Relaxed structures: TaNi6Zn

One point defect at a time was put into TaNi6Zn: Ni vacancy (site 1 of 2); Zn-on-Ni antisite (site 1 of 2). The perfect cell has 24 atoms. Its lattice was held, and the atoms relaxed.

TaNi6Zn (P-6m2), relaxed in PBEsol:
{"group": "P-6m2", "cell": {"a": 5.087, "c": 4.078}, "sites": [["Ni", "3j", 0.5017, 0.0034, 0], ["Ni", "3k", 0.3447, 0.1723, 0.5], ["Ta", "1a", 0, 0, 0], ["Zn", "1d", "1/3", "2/3", 0.5]]}

TaNi6Zn (P-6m2), relaxed in r2SCAN+rVV10:
{"group": "P-6m2", "cell": {"a": 5.081, "c": 4.078}, "sites": [["Ni", "3j", 0.5017, 0.0034, 0], ["Ni", "3k", 0.3451, 0.1725, 0.5], ["Ta", "1a", 0, 0, 0], ["Zn", "1d", "1/3", "2/3", 0.5]]}

A neutral Ni vacancy (site 1 of 2) in TaNi6Zn (P-6m2), 24-atom cell, relaxed in r2SCAN:
23
Lattice="2.5502 -4.417 -4.0887 -5.1003 0 -4.0887 2.5502 4.417 -4.0887" pbc="T T T"
Ta -2.501 -4.345 -8.172
Ni 1.267 -2.222 -8.161
Ta -0.038 -0.079 -8.183
Ni 2.545 -0.007 -8.151
Ni -1.272 2.217 -8.204
Ni 1.237 2.176 -8.198
Zn -2.516 -1.492 -6.244
Ni -1.224 -3.666 -6.133
Ni 1.233 -3.651 -6.131
Ni -0.005 -1.533 -6.142
Ni -3.776 0.771 -6.124
Ni -1.322 0.757 -6.135
Ni 1.312 0.762 -6.142
Ni 3.794 0.754 -6.133
Ni -2.538 2.893 -6.134
Zn 0.001 2.944 -6.133
Ni 2.546 2.9 -6.124
Zn 2.584 -1.492 -6.022
Ni 1.188 -2.243 -4.081
Ni -2.543 0.014 -4.106
Ta 0.019 -0.011 -4.089
Ni 2.536 0.092 -4.097
Ni 1.284 2.258 -4.068

A neutral Ni vacancy (site 1 of 2) in TaNi6Zn (P-6m2), 24-atom cell, relaxed in PBEsol:
23
Lattice="2.5434 -4.4052 -4.0779 -5.0867 0 -4.0779 2.5434 4.4052 -4.0779" pbc="T T T"
Ta -2.497 -4.334 -8.151
Ta -0.038 -0.076 -8.161
Ni -1.269 2.21 -8.181
Ni 1.237 2.171 -8.174
Ni 1.261 -2.216 -8.14
Ni 2.538 -0.006 -8.13
Zn -2.508 -1.489 -6.223
Ni -1.222 -3.656 -6.115
Ni 1.23 -3.642 -6.115
Ni -0.005 -1.528 -6.125
Ni -3.766 0.768 -6.109
Ni -1.318 0.755 -6.119
Ni 1.307 0.758 -6.126
Ni 3.783 0.753 -6.117
Ni -2.532 2.887 -6.119
Zn 0.001 2.936 -6.117
Ni 2.54 2.894 -6.108
Zn 2.579 -1.489 -6.01
Ni 1.191 -2.232 -4.07
Ni -2.537 0.016 -4.094
Ta 0.014 -0.008 -4.078
Ni 2.528 0.085 -4.085
Ni 1.282 2.248 -4.06

A neutral Ni vacancy (site 1 of 2) in TaNi6Zn (P-6m2), 24-atom cell, relaxed in r2SCAN+rVV10:
23
Lattice="2.5407 -4.4007 -4.0776 -5.0815 0 -4.0776 2.5407 4.4007 -4.0776" pbc="T T T"
Ta -0.041 -0.084 -8.161
Ni -1.267 2.209 -8.183
Ni 1.232 2.168 -8.174
Ta -2.489 -4.323 -8.149
Ni 1.261 -2.214 -8.138
Ni 2.535 -0.007 -8.128
Zn -2.506 -1.486 -6.227
Ni -1.219 -3.651 -6.114
Ni 1.228 -3.638 -6.113
Ni -0.005 -1.529 -6.125
Ni -3.76 0.769 -6.107
Ni -1.317 0.755 -6.119
Ni 1.307 0.759 -6.126
Ni 3.778 0.752 -6.116
Ni -2.529 2.881 -6.118
Zn 0.001 2.933 -6.116
Ni 2.537 2.889 -6.107
Zn 2.575 -1.488 -6.006
Ni 1.186 -2.232 -4.069
Ni -2.533 0.015 -4.094
Ta 0.017 -0.01 -4.078
Ni 2.526 0.089 -4.086
Ni 1.279 2.249 -4.058

A neutral Zn-on-Ni antisite (site 1 of 2) in TaNi6Zn (P-6m2), 24-atom cell, relaxed in r2SCAN:
24
Lattice="2.5502 -4.417 -4.0887 -5.1003 0 -4.0887 2.5502 4.417 -4.0887" pbc="T T T"
Zn -1.234 -2.232 -8.177
Ni 1.267 -2.201 -8.186
Ni -2.524 0.006 -8.172
Ni 2.553 0.033 -8.191
Ta 0.044 0.082 -8.166
Ni -1.302 2.19 -8.164
Zn 2.526 -1.45 -6.173
Ni -1.241 -3.657 -6.145
Ni 1.221 -3.643 -6.144
Zn -2.582 -1.462 -6.093
Ni -0.003 -1.505 -6.137
Ni -3.799 0.755 -6.13
Ni -1.335 0.764 -6.123
Ni 1.337 0.766 -6.122
Ni 3.791 0.756 -6.133
Ni -2.554 2.903 -6.121
Zn 0.007 2.94 -6.133
Ni 2.555 2.877 -6.144
Ni -1.239 -2.202 -4.093
Ni 1.283 -2.234 -4.094
Ni -2.56 0.003 -4.08
Ta -0.001 0 -4.089
Ni 1.288 2.174 -4.085
Ta 2.501 4.338 -4.1

A neutral Zn-on-Ni antisite (site 1 of 2) in TaNi6Zn (P-6m2), 24-atom cell, relaxed in PBEsol:
24
Lattice="2.5434 -4.4052 -4.0779 -5.0867 0 -4.0779 2.5434 4.4052 -4.0779" pbc="T T T"
Zn -1.232 -2.226 -8.156
Ni 1.265 -2.196 -8.164
Ni -2.518 0.005 -8.151
Ni 2.546 0.031 -8.169
Ta 0.042 0.078 -8.144
Ni -1.297 2.185 -8.143
Zn 2.519 -1.447 -6.155
Ni -1.238 -3.647 -6.128
Ni 1.22 -3.634 -6.127
Zn -2.574 -1.458 -6.079
Ni -0.003 -1.501 -6.12
Ni -3.789 0.753 -6.114
Ni -1.33 0.761 -6.107
Ni 1.331 0.763 -6.107
Ni 3.782 0.753 -6.117
Ni -2.547 2.896 -6.105
Zn 0.007 2.933 -6.117
Ni 2.548 2.871 -6.127
Ni -1.238 -2.196 -4.081
Ni 1.28 -2.227 -4.083
Ni -2.552 0.002 -4.07
Ta -0.001 0 -4.078
Ni 1.283 2.17 -4.074
Ta 2.496 4.33 -4.089

A neutral Zn-on-Ni antisite (site 1 of 2) in TaNi6Zn (P-6m2), 24-atom cell, relaxed in r2SCAN+rVV10:
24
Lattice="2.5407 -4.4007 -4.0776 -5.0815 0 -4.0776 2.5407 4.4007 -4.0776" pbc="T T T"
Zn -1.231 -2.223 -8.155
Ni 1.263 -2.193 -8.163
Ni -2.514 0.006 -8.15
Ni 2.543 0.032 -8.168
Ta 0.043 0.08 -8.144
Ni -1.296 2.182 -8.142
Zn 2.517 -1.445 -6.155
Ni -1.236 -3.643 -6.129
Ni 1.216 -3.63 -6.127
Zn -2.571 -1.457 -6.078
Ni -0.003 -1.5 -6.12
Ni -3.784 0.753 -6.113
Ni -1.33 0.761 -6.106
Ni 1.332 0.763 -6.106
Ni 3.776 0.754 -6.116
Ni -2.544 2.891 -6.104
Zn 0.007 2.93 -6.116
Ni 2.546 2.866 -6.127
Ni -1.235 -2.193 -4.081
Ni 1.279 -2.226 -4.083
Ni -2.551 0.003 -4.07
Ta 0 0 -4.078
Ni 1.282 2.166 -4.074
Ta 2.493 4.323 -4.089
